Relaxed point defects in MgAl2GeN4 (I-42m)

Each is one defect in a periodic cell, named by the atoms that it adds and removes. Nearby atoms may have rearranged, and its site needn't be the most stable one. Unless it was free, the lattice is the bulk crystal's, which may come from another functional.

One interstitial H atom (Al20Ge10HMg10N40, charge +1), loosely relaxed in r2SCAN:
81
Lattice="-4.5015 0 8.7155 -9.0029 4.5015 0 -6.7522 -6.7522 -4.3577" pbc="T T T"
N -7.937 -5.548 -3.195
N -10.046 -3.453 -3.205
Al -11.236 -4.516 -2.178
Al -6.813 -4.378 -2.229
Al -13.389 -2.312 -2.228
Al -9.015 -2.23 -2.18
Al -11.241 0.012 -2.179
H -15.356 -1.829 -1.906
N -14.784 -1.282 -1.224
N -12.312 1.198 -1.156
N -10.195 -5.706 -1.141
N -12.278 -3.318 -1.136
N -7.82 -3.274 -1.135
N -10.206 -1.191 -1.145
N -5.701 -1.195 -1.147
N -7.804 1.2 -1.145
Mg -9.008 -4.496 0.008
Ge -11.238 -2.249 0.007
Ge -6.752 -2.231 0.007
Mg -13.507 0 -0.025
Mg -9 0.002 0.007
Mg -4.501 -0.002 0.009
Ge -11.255 2.249 -0.001
Ge -6.751 2.242 -0.002
Ge -15.816 -2.318 0.112
N -5.704 -3.32 1.126
N -12.323 -1.202 1.127
N -10.204 1.204 1.149
N -14.693 -3.318 1.177
N -10.198 -3.295 1.159
N -16.814 -1.193 1.176
N -7.797 -1.195 1.159
N -3.297 -1.203 1.152
N -5.701 1.205 1.155
N -7.798 3.314 1.158
Al -11.249 -4.498 2.181
Al -18.021 -2.256 2.201
Al -4.502 -2.257 2.174
Al -13.494 -2.246 2.193
Al -8.998 -2.244 2.185
Al -15.749 0.01 2.196
Al -11.26 0.004 2.17
Al -6.748 0.003 2.187
Al -2.263 -0.001 2.184
Al -8.998 2.235 2.181
N -10.053 -5.546 3.217
N -16.954 -3.452 3.216
N -12.447 -3.449 3.214
N -7.949 -3.446 3.216
N -5.547 -1.054 3.205
N -14.549 -1.048 3.207
N -10.054 -1.04 3.198
N -12.457 1.047 3.202
N -7.948 1.055 3.213
N -10.043 3.456 3.217
Mg -15.736 -2.251 4.345
Mg -11.248 -2.228 4.344
Ge -13.504 -4.499 4.354
Ge -9 -4.496 4.357
Mg -6.748 -2.243 4.363
Ge -13.502 0.004 4.358
Ge -9.005 0.005 4.356
Ge -4.5 -0.006 4.361
Mg -11.267 2.238 4.358
Mg -6.743 2.24 4.365
N -10.046 -3.433 5.507
N -16.94 -1.045 5.505
N -12.452 -1.048 5.507
N -7.952 -1.043 5.503
N -5.543 1.049 5.514
N -14.55 1.054 5.506
N -10.054 1.054 5.509
N -12.449 3.45 5.512
Al -8.995 -2.23 6.537
Al -11.255 0.003 6.538
Al -6.75 -0.001 6.534
Al -13.503 2.248 6.537
Al -9.007 2.228 6.561
N -5.707 -1.207 7.562
N -7.796 1.192 7.577
Mg -4.508 -0.004 8.686

One interstitial H atom (Al40Ge20HMg20N80, charge -1), relaxed in r2SCAN:
161
Lattice="9.0029 4.5015 -8.7155 4.5015 -9.0029 -8.7155 -4.5015 9.0029 -8.7155" pbc="T T T"
N 7.949 3.456 -22.941
Mg 6.754 2.252 -21.784
Ge 8.997 4.508 -21.793
Mg 6.751 6.755 -21.786
N 7.96 1.057 -20.633
N 5.554 3.457 -20.636
N 7.951 5.559 -20.639
N 5.552 7.955 -20.64
Al 6.766 0.006 -19.598
Al 4.503 2.263 -19.598
Al 9.021 2.254 -19.599
Al 6.756 4.505 -19.61
Al 4.505 6.756 -19.612
N 7.815 -1.194 -18.57
N 5.706 1.208 -18.577
N 10.223 1.22 -18.577
N 3.303 3.311 -18.572
N 7.8 3.305 -18.586
N 5.704 5.705 -18.583
N 5.7 10.205 -18.581
Ge 6.756 -2.248 -17.432
Ge 11.253 -2.247 -17.437
Mg 4.503 0.003 -17.435
Mg 9.026 0.021 -17.432
Ge 2.251 2.256 -17.428
Ge 6.759 2.255 -17.428
Mg 4.508 4.505 -17.428
Ge 2.27 6.757 -17.433
Ge 6.753 6.756 -17.429
Mg 4.496 9.007 -17.43
N 7.801 -3.305 -16.284
N 12.304 -3.296 -16.284
N 1.201 -1.193 -16.283
N 5.698 -1.203 -16.283
N 10.191 -1.216 -16.283
N 3.304 1.203 -16.281
N 7.79 1.188 -16.282
N 1.201 3.303 -16.282
N 5.706 3.306 -16.279
N 3.316 5.697 -16.284
N 7.799 5.705 -16.284
N 5.7 7.808 -16.282
N 3.308 10.218 -16.281
Al 11.255 -4.495 -15.255
Al 4.499 -2.251 -15.252
Al 8.998 -2.256 -15.255
Al 2.252 0.004 -15.252
Al 6.747 -0.003 -15.254
Al 11.245 -0.019 -15.254
Al 8.983 2.246 -15.255
Al -0.003 2.259 -15.253
Al 4.501 2.26 -15.253
Al 2.235 4.525 -15.256
Al 4.501 6.757 -15.25
Al 4.505 11.261 -15.251
Al 6.757 4.504 -15.248
Al 2.263 9.013 -15.249
N 1.021 5.586 -14.256
N 5.553 -3.45 -14.225
N 10.054 -3.448 -14.221
N 7.949 -1.054 -14.225
N 3.451 -1.049 -14.223
N 10.045 1.045 -14.221
N 1.049 1.055 -14.228
N 5.551 1.056 -14.227
N -1.056 3.443 -14.215
N 7.942 3.447 -14.214
N 3.446 3.465 -14.23
N 5.556 5.558 -14.222
N 3.463 7.962 -14.216
N 1.049 10.057 -14.215
N 5.559 10.06 -14.222
Ge 4.507 -4.513 -13.081
Ge 9.002 -4.498 -13.07
Mg 6.754 -2.253 -13.075
Mg 2.255 -2.247 -13.06
Ge 4.502 0.006 -13.076
Ge 8.997 0 -13.073
Mg 2.246 2.265 -13.083
Mg 6.747 2.253 -13.068
Ge -0.003 4.526 -13.097
Ge 4.498 4.51 -13.077
Mg 2.229 6.766 -13.096
Mg 6.758 6.756 -13.072
Ge 4.508 9.009 -13.067
Ge 0.005 9.012 -13.034
N 5.564 -5.561 -11.932
N 3.462 -3.466 -11.938
N 7.954 -3.448 -11.921
N 1.039 -1.04 -11.937
N 5.562 -1.045 -11.939
N 3.45 1.067 -11.941
N 7.948 1.052 -11.921
N 1.047 3.467 -11.937
N 5.547 3.457 -11.925
N -1.05 5.548 -11.914
N 3.445 5.57 -11.937
N 7.963 5.551 -11.935
N 1.069 7.961 -11.897
N 5.559 7.958 -11.921
N -1.047 10.074 -11.896
Al 4.505 -6.754 -10.901
Al 2.253 -4.485 -10.885
Al 6.753 -4.501 -10.894
Al 4.505 -2.25 -10.917
Al 2.249 0.008 -10.917
Al 6.747 0.001 -10.891
Al 0.004 2.262 -10.902
Al 4.497 2.253 -10.894
Al 8.997 2.255 -10.893
Al -2.25 4.501 -10.894
Al 2.249 4.514 -10.908
Al 6.757 4.505 -10.905
Al 0.002 6.756 -10.896
Al 4.502 6.76 -10.899
Al -2.252 9.008 -10.894
N 3.293 -1.206 -9.962
N 5.701 -7.799 -9.861
N 3.304 -5.707 -9.875
N 5.706 -3.295 -9.869
N 7.813 -1.196 -9.878
N 1.204 1.212 -9.874
N 5.689 1.194 -9.86
N -1.201 3.303 -9.865
N 3.299 3.32 -9.884
N 7.795 3.302 -9.866
N 1.203 5.707 -9.866
N 5.703 5.704 -9.876
N -1.201 7.805 -9.865
Mg 4.5 -4.503 -8.719
Ge 2.3 -2.201 -8.677
Mg -0.002 0.006 -8.721
Mg 4.46 -0.037 -8.691
Ge 6.742 2.249 -8.716
Ge 2.252 2.277 -8.722
Mg -0.004 4.509 -8.72
Mg 4.503 4.503 -8.723
Mg 8.998 4.504 -8.718
Ge -2.253 6.756 -8.717
N 3.282 -3.379 -7.572
N 1.12 -1.215 -7.574
N 5.777 -1.187 -7.572
H 3.418 -1.081 -7.624
N 3.309 1.28 -7.575
N 1.187 3.317 -7.572
N 5.707 3.313 -7.567
N -1.203 5.705 -7.567
Al 4.419 -2.161 -6.61
Al 2.337 -0.078 -6.61
Al 0.018 2.234 -6.543
Al 4.505 2.266 -6.535
Al -2.248 4.501 -6.536
Al 2.248 4.499 -6.539
N 1.08 1.024 -5.542
N -1.043 3.442 -5.517
N 3.452 3.462 -5.501
N 3.446 -1.051 -5.382
Ge 0.02 0.001 -4.38
Mg 2.259 2.228 -4.378
Mg 2.237 -2.26 -4.335
N 1.042 -1.046 -3.197

One interstitial H atom (Al40Ge20HMg20N80, atomic moments summing to 0.6 μB), relaxed in r2SCAN:
161
Lattice="9.0029 4.5015 -8.7155 4.5015 -9.0029 -8.7155 -4.5015 9.0029 -8.7155" pbc="T T T"
N 7.951 3.452 -22.941
Mg 6.754 2.254 -21.786
Ge 9 4.503 -21.792
Mg 6.751 6.751 -21.787
N 7.953 1.051 -20.638
N 5.55 3.453 -20.639
N 7.951 5.552 -20.638
N 5.551 7.953 -20.64
Al 6.759 0 -19.603
Al 9.005 2.25 -19.607
Al 4.503 2.255 -19.603
Al 6.752 4.501 -19.61
Al 4.504 6.752 -19.61
Al 6.752 9.002 -19.609
N 7.806 -1.202 -18.577
N 5.703 1.201 -18.579
N 10.203 1.197 -18.583
N 3.302 3.304 -18.577
N 7.801 3.301 -18.583
N 5.702 5.701 -18.581
N 5.7 10.203 -18.582
Ge 11.252 -2.25 -17.433
Mg 4.502 -0.001 -17.431
Mg 9.006 0 -17.429
Ge 6.755 2.25 -17.43
Ge 2.251 2.251 -17.43
Mg 4.506 4.499 -17.429
Mg 8.997 4.504 -17.436
Ge 2.263 6.748 -17.436
Ge 6.751 6.753 -17.431
Mg 4.5 9.005 -17.43
N 7.799 -3.305 -16.282
N 12.304 -3.299 -16.283
N 1.201 -1.198 -16.282
N 5.699 -1.205 -16.281
N 10.198 -1.208 -16.279
N 3.302 1.2 -16.282
N 7.797 1.192 -16.28
N 1.202 3.301 -16.281
N 5.705 3.299 -16.28
N 3.306 5.698 -16.282
N 7.799 5.701 -16.282
N 5.7 7.804 -16.281
N 3.301 10.209 -16.281
Al 11.254 -4.498 -15.253
Al 4.499 -2.253 -15.252
Al 8.998 -2.256 -15.253
Al 2.252 0.001 -15.251
Al 6.748 -0.005 -15.252
Al 8.992 2.243 -15.251
Al -0.001 2.253 -15.253
Al 4.502 2.25 -15.252
Al 2.25 4.503 -15.252
Al 4.502 6.753 -15.251
Al 4.503 11.256 -15.252
Al 11.247 -0.012 -15.25
Al 6.754 4.499 -15.25
Al 2.26 9.008 -15.247
N 5.551 -3.452 -14.223
N 10.053 -3.451 -14.222
N 3.45 -1.052 -14.222
N 7.95 -1.055 -14.222
N 5.551 1.049 -14.222
N 10.05 1.046 -14.223
N 1.049 1.052 -14.225
N -1.052 3.447 -14.219
N 7.95 3.445 -14.22
N 3.452 3.452 -14.224
N 1.047 5.557 -14.227
N 5.554 5.553 -14.224
N 3.455 7.955 -14.22
N 1.049 10.055 -14.222
N 5.552 10.055 -14.222
Ge 4.501 -4.507 -13.076
Ge 9.001 -4.499 -13.072
Mg 2.251 -2.251 -13.069
Mg 6.75 -2.253 -13.073
Ge 4.499 0 -13.073
Ge 8.999 -0.003 -13.073
Mg 6.749 2.25 -13.071
Mg 2.25 2.253 -13.076
Ge -0.002 4.504 -13.077
Ge 4.502 4.504 -13.075
Mg 2.249 6.755 -13.076
Mg 6.753 6.751 -13.073
Ge 0.008 9.011 -13.055
Ge 4.505 9.003 -13.07
N 5.553 -5.555 -11.925
N 3.453 -3.458 -11.927
N 7.952 -3.45 -11.921
N 1.044 -1.049 -11.928
N 5.553 -1.049 -11.925
N 3.449 1.053 -11.925
N 7.952 1.05 -11.923
N 1.049 3.454 -11.927
N 5.551 3.453 -11.925
N -1.05 5.55 -11.92
N 3.451 5.555 -11.927
N 7.955 5.551 -11.926
N 1.058 7.956 -11.916
N 5.553 7.951 -11.923
N -1.048 10.061 -11.916
Al 4.503 -6.755 -10.895
Al 2.251 -4.503 -10.893
Al 6.752 -4.504 -10.895
Al 4.504 -2.256 -10.902
Al 2.245 0.002 -10.902
Al 6.753 0 -10.896
Al -0.002 2.254 -10.897
Al 4.5 2.254 -10.898
Al 9 2.252 -10.893
Al 2.249 4.506 -10.9
Al 6.753 4.502 -10.897
Al 0.001 6.754 -10.895
Al 4.503 6.751 -10.894
Al -2.25 9.004 -10.896
N 5.704 -7.803 -9.865
N 3.302 -5.705 -9.868
N 5.704 -3.302 -9.866
N 3.297 -1.206 -9.896
N 7.806 -1.199 -9.869
N 1.199 1.203 -9.868
N 5.703 1.204 -9.87
N -1.202 3.301 -9.865
N 3.3 3.307 -9.872
N 7.802 3.304 -9.865
N 1.199 5.702 -9.866
N 5.702 5.699 -9.866
N -1.2 7.803 -9.867
Mg 4.502 -9.001 -8.716
Mg 4.503 -4.508 -8.719
Ge 2.253 -2.249 -8.715
Mg 4.509 0.008 -8.727
Ge 2.244 2.265 -8.723
Ge 6.752 2.255 -8.717
Mg -0.004 4.505 -8.717
Mg 4.5 4.501 -8.717
Ge -2.252 6.754 -8.717
Ge 2.25 6.751 -8.716
N 3.292 -3.333 -7.57
N 1.169 -1.208 -7.57
N 5.736 -1.203 -7.563
H 3.462 -1.039 -7.551
N 3.296 1.235 -7.566
N 1.193 3.305 -7.567
N 5.704 3.304 -7.565
N -1.205 5.703 -7.566
Al 4.492 -2.245 -6.549
Al 2.257 -0.009 -6.549
Al 0 2.246 -6.538
Al 4.504 2.26 -6.534
Al -2.251 4.501 -6.536
Al 2.248 4.499 -6.536
N 3.446 -1.056 -5.455
N 1.054 1.045 -5.512
N -1.051 3.447 -5.51
N 3.45 3.453 -5.504
Ge 0 -0.001 -4.362
Mg 2.251 2.247 -4.36
Mg 2.237 -2.264 -4.344
N 1.047 -1.049 -3.206

One interstitial Li atom (Al40Ge20LiMg20N80, charge +1), relaxed in r2SCAN:
161
Lattice="9.0029 4.5015 -8.7155 4.5015 -9.0029 -8.7155 -4.5015 9.0029 -8.7155" pbc="T T T"
N 7.946 3.45 -22.946
Mg 6.752 2.255 -21.789
Ge 8.996 4.501 -21.795
Mg 6.751 6.751 -21.784
N 7.945 1.045 -20.647
N 5.546 3.449 -20.644
N 7.952 5.549 -20.637
N 5.549 7.952 -20.637
Al 6.76 0 -19.599
Al 11.251 -0.007 -19.615
Al 8.996 2.246 -19.616
Al 4.501 2.262 -19.597
Al 6.747 4.5 -19.611
Al 4.498 6.755 -19.607
N 7.802 -1.205 -18.581
N 5.698 1.198 -18.583
N 10.194 1.191 -18.586
N 3.297 3.307 -18.577
N 7.795 3.294 -18.589
N 5.696 5.701 -18.582
N 5.706 10.208 -18.589
Ge 11.252 -2.252 -17.436
Mg 4.5 -0.001 -17.429
Mg 8.998 -0.007 -17.43
Ge 6.748 2.249 -17.433
Ge 2.249 2.25 -17.432
Mg 4.495 4.509 -17.427
Mg 8.985 4.494 -17.446
Ge 6.751 6.751 -17.438
Mg 4.516 9.007 -17.446
N 7.801 -3.304 -16.283
N 12.305 -3.296 -16.285
N 1.205 -1.198 -16.285
N 5.7 -1.204 -16.283
N 10.199 -1.208 -16.285
N 3.3 1.201 -16.283
N 7.795 1.195 -16.285
N 1.199 3.301 -16.283
N 5.699 3.302 -16.285
N 3.28 5.721 -16.281
N 7.801 5.699 -16.289
N 5.701 7.803 -16.289
N 3.317 10.215 -16.294
Al 11.26 -4.487 -15.254
Al 4.498 -2.251 -15.256
Al 9 -2.253 -15.254
Al 2.252 0.001 -15.254
Al 6.748 -0.004 -15.253
Al 11.244 -0.017 -15.254
Al 4.503 2.248 -15.256
Al 8.99 2.237 -15.254
Al 0.001 2.25 -15.254
Al 2.255 4.49 -15.257
Al 6.752 4.499 -15.258
Al 4.51 6.748 -15.261
Al 2.342 9.008 -15.252
Al 6.75 9.002 -15.258
Al 4.512 11.264 -15.254
N 5.547 -3.453 -14.228
N 10.052 -3.451 -14.222
N 3.45 -1.05 -14.224
N 7.953 -1.051 -14.225
N 1.048 1.048 -14.225
N 5.549 1.048 -14.224
N 10.058 1.049 -14.231
N -1.052 3.448 -14.222
N 7.953 3.45 -14.228
N 3.453 3.45 -14.228
N 1.058 5.532 -14.215
N 5.552 5.552 -14.233
N 3.466 7.942 -14.218
N 1.039 10.043 -14.239
N 5.549 10.052 -14.228
Ge 4.499 -4.509 -13.082
Ge 9.002 -4.487 -13.063
Mg 2.248 -2.253 -13.08
Mg 6.748 -2.25 -13.079
Ge 4.499 -0.001 -13.075
Ge 9.008 -0.002 -13.079
Mg 2.252 2.248 -13.079
Mg 6.751 2.251 -13.08
Ge -0.001 4.484 -13.063
Ge 4.502 4.506 -13.082
Ge 8.99 4.498 -13.068
Mg 2.255 6.744 -13.071
Mg 6.751 6.751 -13.079
Ge 4.511 9.003 -13.068
Ge -0.002 9.002 -12.997
N 5.549 -5.549 -11.923
N 3.444 -3.463 -11.937
N 7.946 -3.444 -11.92
N 1.038 -1.058 -11.937
N 5.549 -1.051 -11.919
N 3.45 1.048 -11.918
N 7.962 1.055 -11.937
N 1.054 3.441 -11.92
N 5.555 3.461 -11.937
N 3.45 5.547 -11.923
N -1.047 5.55 -11.928
N 7.95 5.554 -11.927
N 1.058 7.941 -11.909
N 5.552 7.948 -11.927
N -1.061 10.063 -11.908
Al 4.499 -6.753 -10.897
Al 6.749 -4.5 -10.893
Al 4.493 -2.272 -10.918
Al 2.23 -0.009 -10.917
Al 6.77 0.005 -10.918
Al 0 2.245 -10.892
Al 4.506 2.269 -10.918
Al 9.007 2.252 -10.901
Al -2.249 4.5 -10.896
Al 2.251 4.496 -10.894
Al 6.752 4.505 -10.899
Al -0.002 6.738 -10.882
Al 4.501 6.75 -10.897
Al -2.262 8.999 -10.882
N 5.699 -7.801 -9.866
N 3.297 -5.706 -9.872
N 5.692 -3.296 -9.862
N 3.272 -1.23 -9.905
N 7.794 -1.191 -9.861
N 1.205 1.189 -9.861
N 5.728 1.227 -9.906
N -1.198 3.299 -9.866
N 3.308 3.293 -9.862
N 7.809 3.307 -9.871
N 1.202 5.693 -9.862
N 5.703 5.703 -9.872
N -1.199 7.802 -9.868
Mg 4.5 -0.002 -8.927
Mg 4.503 -8.999 -8.714
Mg 4.499 -4.519 -8.729
Ge 2.24 -2.263 -8.727
Ge 6.739 -2.24 -8.723
Ge 2.26 2.238 -8.723
Ge 6.761 2.26 -8.728
Mg 0.004 4.492 -8.711
Mg 4.501 4.516 -8.729
Ge 2.249 6.75 -8.716
Ge -2.248 6.751 -8.718
N 3.29 -3.322 -7.579
N 1.182 -1.215 -7.579
N 5.664 -1.165 -7.563
N 3.336 1.163 -7.563
N 1.219 3.28 -7.566
N 5.711 3.319 -7.58
N -1.2 5.699 -7.569
Li 4.5 -0.001 -6.666
Al 4.495 -2.346 -6.536
Al 2.157 -0.008 -6.537
Al -0.011 2.251 -6.545
Al 4.505 2.344 -6.537
Al 2.245 4.51 -6.541
N 3.46 -1.043 -5.524
N 1.033 1.058 -5.502
N -1.053 3.448 -5.518
N 3.441 3.467 -5.499
Mg 2.249 -2.257 -4.357
Mg 2.243 2.256 -4.355
N 1.055 -1.048 -3.216

C in place of one N atom (Al20CGe10Mg10N39, charge +1), relaxed in r2SCAN:
80
Lattice="-4.5015 0 8.7155 -9.0029 4.5015 0 -6.7522 -6.7522 -4.3577" pbc="T T T"
N -7.993 -5.547 -3.264
N -10.068 -3.45 -3.229
Al -6.857 -4.438 -2.256
Al -13.442 -2.353 -2.26
Al -11.243 -4.522 -2.194
Al -9.031 -2.238 -2.196
Al -11.254 -0.004 -2.189
C -14.904 -1.398 -1.291
N -12.285 -3.337 -1.155
N -7.845 -3.281 -1.156
N -10.218 -1.198 -1.152
N -5.711 -1.204 -1.158
N -12.317 1.193 -1.157
N -7.809 1.174 -1.172
N -10.194 -5.709 -1.149
Mg -9.008 -4.505 0.011
Ge -11.249 -2.269 -0.013
Ge -6.777 -2.241 -0.016
Mg -13.479 0.034 0.034
Mg -9.007 -0.008 -0.005
Mg -4.501 -0.025 -0.001
Mg -0.012 -0.01 -0.003
Ge -11.248 2.248 -0.005
Ge -6.739 2.203 -0.037
Ge -15.759 -2.253 0.192
N -5.726 -3.313 1.13
N -12.319 -1.212 1.126
N -5.695 1.178 1.139
N -7.792 3.256 1.089
N -14.691 -3.341 1.221
N -10.209 -3.305 1.153
N -16.846 -1.189 1.23
N -7.809 -1.203 1.151
N -3.29 -1.212 1.16
N -10.201 1.206 1.157
Al -2.261 0.039 2.148
Al -8.953 2.235 2.148
Al -11.257 -4.509 2.181
Al -18.04 -2.264 2.216
Al -13.491 -2.251 2.202
Al -9.011 -2.252 2.179
Al -4.508 -2.251 2.177
Al -15.772 0.021 2.215
Al -11.254 0 2.174
Al -6.75 -0.008 2.175
N -10.073 -5.556 3.226
N -16.958 -3.47 3.2
N -12.45 -3.451 3.205
N -7.969 -3.441 3.228
N -5.555 -1.058 3.204
N -14.55 -1.037 3.2
N -10.061 -1.05 3.198
N -12.449 1.058 3.197
N -7.945 1.051 3.207
N -9.935 3.564 3.156
Ge -13.536 -4.492 4.318
Mg -15.755 -2.252 4.327
Mg -11.255 -2.243 4.345
Ge -9.003 -0.004 4.345
Mg -11.244 2.264 4.342
Ge -9.019 -4.505 4.364
Mg -6.757 -2.246 4.363
Ge -13.503 0.008 4.354
Ge -4.504 -0.005 4.352
Mg -6.749 2.245 4.368
N -10.065 -3.445 5.512
N -16.954 -1.058 5.501
N -12.462 -1.057 5.491
N -7.962 -1.051 5.501
N -14.56 1.049 5.5
N -5.549 1.039 5.507
N -10.06 1.054 5.481
N -12.446 3.446 5.494
Al -9.012 -2.243 6.529
Al -11.261 -0.012 6.513
Al -6.754 -0.01 6.528
Al -13.503 2.239 6.525
Al -9.016 2.212 6.553
N -5.705 -1.216 7.553
N -7.815 1.173 7.56

C in place of one N atom (Al20CGe10Mg10N39, charge +3), loosely relaxed in r2SCAN:
80
Lattice="-4.5015 0 8.7155 -9.0029 4.5015 0 -6.7522 -6.7522 -4.3577" pbc="T T T"
N -7.981 -5.534 -3.251
N -10.074 -3.425 -3.24
Al -13.302 -2.407 -2.376
Al -6.921 -4.334 -2.311
Al -11.227 -4.514 -2.227
Al -9.052 -2.195 -2.211
Al -11.254 0.041 -2.186
N -10.217 -5.69 -1.167
N -7.873 -3.241 -1.167
N -10.231 -1.168 -1.161
N -5.733 -1.191 -1.183
N -12.314 1.217 -1.168
N -12.282 -3.297 -1.145
Ge -15.949 -1.719 -0.516
Mg -9.08 -4.434 -0.008
Ge -11.234 -2.216 0
Ge -6.785 -2.216 -0.023
Mg -4.547 -0.05 0.022
Mg -9.016 0.022 -0.012
Mg -13.46 0.101 0.036
Ge -6.777 2.244 -0.028
Ge -11.254 2.267 -0.017
C -14.715 -2.915 0.439
N -5.731 -3.285 1.108
N -16.789 -1.163 1.078
N -12.312 -1.164 1.123
N -7.827 -1.188 1.133
N -3.336 -1.22 1.123
N -10.201 1.232 1.137
N -5.725 1.221 1.139
N -7.808 3.335 1.129
N -10.234 -3.268 1.161
N -14.577 -3.478 1.477
Al -17.989 -2.253 2.123
Al -2.332 0.014 2.092
Al -11.242 -4.502 2.178
Al -9.011 -2.231 2.175
Al -4.525 -2.238 2.168
Al -15.764 0.037 2.152
Al -6.78 -0.005 2.15
Al -11.23 0.058 2.178
Al -9.011 2.283 2.15
Al -13.301 -2.084 2.377
N -10.067 3.542 3.102
N -10.025 -5.554 3.176
N -16.95 -3.438 3.197
N -12.417 -3.443 3.246
N -7.962 -3.442 3.199
N -14.553 -1.007 3.19
N -10.062 -1.027 3.196
N -5.572 -1.031 3.189
N -12.456 1.082 3.191
N -7.979 1.076 3.187
Mg -6.583 2.06 4.208
Mg -11.261 -6.731 4.315
Ge -13.541 -4.488 4.331
Ge -9.011 -4.493 4.328
Mg -15.734 -2.217 4.308
Mg -6.767 -2.229 4.345
Ge -9.008 0.011 4.346
Ge -4.495 -0.017 4.344
Mg -11.225 2.308 4.319
Mg -11.205 -2.208 4.386
Ge -13.507 0.068 4.361
N -10.051 -3.47 5.525
N -16.959 -1.029 5.501
N -12.479 -1.033 5.474
N -7.969 -1.036 5.493
N -5.535 1.034 5.531
N -14.57 1.082 5.497
N -10.075 1.061 5.482
N -12.44 3.455 5.481
Al -9.005 -2.228 6.534
Al -11.291 0.002 6.511
Al -6.757 -0.021 6.536
Al -13.508 2.274 6.517
Al -9.131 2.058 6.705
N -12.317 1.215 7.546
N -5.701 -1.197 7.558
N -7.817 1.141 7.609

C in place of one N atom (Al20CGe10Mg10N39, charge +2, atomic moments summing to 0.6 μB), loosely relaxed in r2SCAN:
80
Lattice="-4.5015 0 8.7155 -9.0029 4.5015 0 -6.7522 -6.7522 -4.3577" pbc="T T T"
N -8.01 -5.517 -3.315
N -10.074 -3.439 -3.218
Al -6.883 -4.449 -2.31
Al -13.454 -2.379 -2.32
Al -11.252 -4.507 -2.188
Al -9.02 -2.247 -2.184
Al -11.25 -0.003 -2.168
C -15.281 -1.78 -1.389
N -10.185 -5.695 -1.138
N -12.323 -3.306 -1.147
N -7.813 -3.319 -1.143
N -10.207 -1.203 -1.141
N -5.698 -1.206 -1.143
N -12.305 1.195 -1.131
Ge -6.709 2.18 -0.061
Mg -13.495 -4.506 0.028
Mg -9.012 -4.493 0.032
Ge -11.253 -2.253 -0.002
Ge -6.762 -2.243 -0.003
Mg -8.999 -0.007 0
Mg -4.487 -0.034 0.019
Ge -11.234 2.255 0.01
Mg -13.471 0.047 0.055
Ge -15.716 -2.195 0.414
N -7.764 3.241 1.024
N -5.713 -3.307 1.15
N -12.313 -1.193 1.138
N -5.683 1.175 1.146
N -10.215 -3.295 1.158
N -7.804 -1.205 1.155
N -3.256 -1.207 1.202
N -10.184 1.229 1.187
N -14.647 -3.358 1.288
N -16.875 -1.14 1.309
Al -2.266 0.107 2.106
Al -8.887 2.232 2.097
Al -11.256 -4.498 2.192
Al -13.451 -2.225 2.242
Al -9.012 -2.243 2.186
Al -4.498 -2.245 2.2
Al -11.241 0.008 2.19
Al -6.743 -0.009 2.181
Al -18.058 -2.261 2.256
Al -15.76 0.069 2.266
N -9.603 3.897 3.01
N -10.078 -5.542 3.245
N -16.943 -3.465 3.196
N -12.434 -3.436 3.223
N -14.546 -1.026 3.218
N -10.053 -1.044 3.211
N -5.548 -1.05 3.218
N -12.44 1.06 3.217
N -7.939 1.068 3.215
N -7.974 -3.416 3.258
Ge -13.555 -4.464 4.3
Mg -15.757 -2.239 4.342
Ge -8.992 -0.003 4.35
Ge -9.018 -4.497 4.373
Mg -11.232 -2.245 4.367
Mg -6.75 -2.232 4.387
Ge -13.496 0.005 4.38
Ge -4.502 0.005 4.361
Mg -11.283 2.225 4.406
N -16.979 -1.05 5.532
N -12.449 -1.067 5.504
N -7.962 -1.047 5.515
N -14.558 1.046 5.514
N -5.542 1.046 5.519
N -10.048 1.058 5.483
N -12.438 3.459 5.503
N -10.054 -3.471 5.556
Al -11.248 -0.025 6.522
Al -6.75 -0.009 6.536
Al -13.502 2.236 6.536
Al -8.998 -2.245 6.552
Al -9.012 2.194 6.576
N -12.299 1.164 7.535
N -5.702 -1.217 7.557
N -7.815 1.166 7.569
Mg -4.522 -0.007 8.699
